Relaxed crystal structures

Li15Au (P-6m2), relaxed in r2SCAN:
{"group": "P-6m2", "cell": {"a": 6.001, "c": 9.753}, "sites": [["Li", "1a", 0, 0, 0], ["Li", "2h", "1/3", "2/3", 0.2369], ["Li", "3j", 0.5045, 0.4955, 0], ["Li", "3k", 0.4961, 0.5039, 0.5], ["Li", "6n", 0.8405, 0.1595, 0.2691], ["Au", "1b", 0, 0, 0.5]]}

CsAu (Pm-3m), relaxed in r2SCAN:
{"group": "Pm-3m", "cell": {"a": 4.273}, "sites": [["Cs", "1a", 0, 0, 0], ["Au", "1b", 0.5, 0.5, 0.5]]}

CsAu (Fm-3m), relaxed in r2SCAN:
{"group": "Fm-3m", "cell": {"a": 7.27}, "sites": [["Cs", "4a", 0, 0, 0], ["Au", "4b", 0.5, 0.5, 0.5]]}

CsAu (P213), relaxed in r2SCAN:
{"group": "P2_13", "cell": {"a": 6.886}, "sites": [["Cs", "4a", 0.1702, 0.1702, 0.1702], ["Au", "4a", 0.8349, 0.8349, 0.8349]]}

Cs4BaAu6 (R-3c), relaxed in r2SCAN:
{"group": "R-3c", "cell": {"a": 12.935, "c": 18.925}, "sites": [["Ba", "6b", 0, 0, 0], ["Cs", "6a", 0, 0, 0.25], ["Cs", "18e", 0.3597, 0, 0.25], ["Au", "36f", 0.2164, 0.0112, 0.094]]}

Cs4PtAu2 (I-42d), relaxed in r2SCAN:
{"group": "I-42d", "cell": {"a": 10.467, "c": 10.724}, "sites": [["Pt", "4a", 0, 0, 0], ["Au", "8d", 0.3854, 0.25, 0.125], ["Cs", "16e", 0.0708, 0.3168, 0.9592]]}

Cs4PtAu2 (I-42d), relaxed in HSEsol:
{"group": "I-42d", "cell": {"a": 10.332, "c": 10.601}, "sites": [["Pt", "4a", 0, 0, 0], ["Au", "8d", 0.3861, 0.25, 0.125], ["Cs", "16e", 0.0702, 0.3161, 0.9599]]}

CsAu (I41/acd), relaxed in r2SCAN:
{"group": "I4_1/acd", "origin": 1, "cell": {"a": 11.376, "c": 18.878}, "sites": [["Cs", "16e", 0.25, 0.1332, 0.125], ["Cs", "16f", 0.3745, 0.3745, 0.25], ["Au", "32g", 0.1115, 0.0668, 0.9464]]}

Cs5AuSn4 (R-3), relaxed in r2SCANh:
{"group": "R-3", "cell": {"a": 8.634, "c": 48.604}, "sites": [["Cs", "18f", 0.4388, 0.0084, 0.0506], ["Cs", "6c", 0, 0, 0.1827], ["Cs", "6c", 0, 0, 0.459], ["Sn", "6c", 0, 0, 0.0564], ["Sn", "18f", 0.8141, 0.021, 0.106], ["Au", "6c", 0, 0, 0.3347]]}

Cs2AuBi (Cmcm), relaxed in r2SCAN:
{"group": "Cmcm", "cell": {"a": 11.932, "b": 7.997, "c": 7.48}, "sites": [["Cs", "8g", 0.1647, 0.3066, 0.25], ["Au", "4a", 0, 0, 0], ["Bi", "4c", 0, 0.748, 0.25]]}

Cs3Au3Bi2 (R-3m), relaxed in r2SCAN:
{"group": "R-3m", "cell": {"a": 6.876, "c": 22.678}, "sites": [["Cs", "3b", 0, 0, 0.5], ["Cs", "6c", 0, 0, 0.0809], ["Au", "9e", 0.5, 0, 0], ["Bi", "6c", 0, 0, 0.2497]]}

Cs2Au2Bi (P-3m1), relaxed in r2SCANh:
{"group": "P-3m1", "cell": {"a": 6.767, "c": 10.25}, "sites": [["Cs", "2c", 0, 0, 0.1757], ["Cs", "2d", "1/3", "2/3", 0.6531], ["Au", "3e", 0.5, 0, 0], ["Au", "1b", 0, 0, 0.5], ["Bi", "2d", "1/3", "2/3", 0.1893]]}

Rb3Au3Bi2 (R-3m), relaxed in r2SCANh:
{"group": "R-3m", "cell": {"a": 6.562, "c": 22.259}, "sites": [["Rb", "3b", 0, 0, 0.5], ["Rb", "6c", 0, 0, 0.0789], ["Au", "9e", 0.5, 0, 0], ["Bi", "6c", 0, 0, 0.2438]]}

Cs2Au2CdBi2 (C2/m), relaxed in r2SCANh:
{"group": "C2/m", "cell": {"a": 10.345, "b": 7.563, "c": 8.87, "beta": 110.66}, "sites": [["Cd", "2a", 0, 0, 0], ["Au", "4e", 0.25, 0.25, 0], ["Bi", "4i", 0.2664, 0, 0.2306], ["Cs", "4i", 0.6534, 0, 0.2878]]}

Cs2Au2CdBi2 (C2/m), relaxed in r2SCAN:
{"group": "C2/m", "cell": {"a": 10.072, "b": 7.578, "c": 8.964, "beta": 112.44}, "sites": [["Cd", "2a", 0, 0, 0], ["Au", "4e", 0.25, 0.25, 0], ["Bi", "4i", 0.2808, 0, 0.2347], ["Cs", "4i", 0.6783, 0, 0.296]]}

Cs2Au2CdBi2 (I4/mmm), relaxed in r2SCAN:
{"group": "I4/mmm", "cell": {"a": 12.244, "c": 7.716}, "sites": [["Cd", "4d", 0, 0.5, 0.25], ["Bi", "8i", 0.3138, 0, 0], ["Au", "8h", 0.1695, 0.1695, 0], ["Cs", "8j", 0.2592, 0.5, 0]]}

Cs2Au2CdBi2 (Ibam), relaxed in r2SCAN:
{"group": "Ibam", "cell": {"a": 16.625, "b": 9.139, "c": 7.772}, "sites": [["Cd", "4c", 0, 0, 0], ["Au", "8f", 0.1357, 0, 0.25], ["Bi", "8j", 0.1247, 0.2131, 0], ["Cs", "8j", 0.1433, 0.6536, 0]]}

Cs3Au3Bi2 (Ibam), relaxed in r2SCAN:
{"group": "Ibam", "cell": {"a": 20.409, "b": 7.293, "c": 9.092}, "sites": [["Au", "4c", 0, 0, 0], ["Au", "8f", 0.1266, 0, 0.25], ["Bi", "8j", 0.1128, 0.2063, 0], ["Cs", "8j", 0.1944, 0.6885, 0], ["Cs", "4b", 0.5, 0, 0.25]]}

Cs3Au3Bi2 (C2/c), relaxed in r2SCAN:
{"group": "C2/c", "cell": {"a": 22.156, "b": 7.43, "c": 9.058, "beta": 116.34}, "sites": [["Au", "4a", 0, 0, 0], ["Au", "8f", 0.1305, -0.0348, 0.4434], ["Bi", "8f", 0.1123, 0.2001, 0.1931], ["Cs", "8f", 0.1927, 0.6775, 0.2102], ["Cs", "4e", 0, 0.611, 0.25]]}
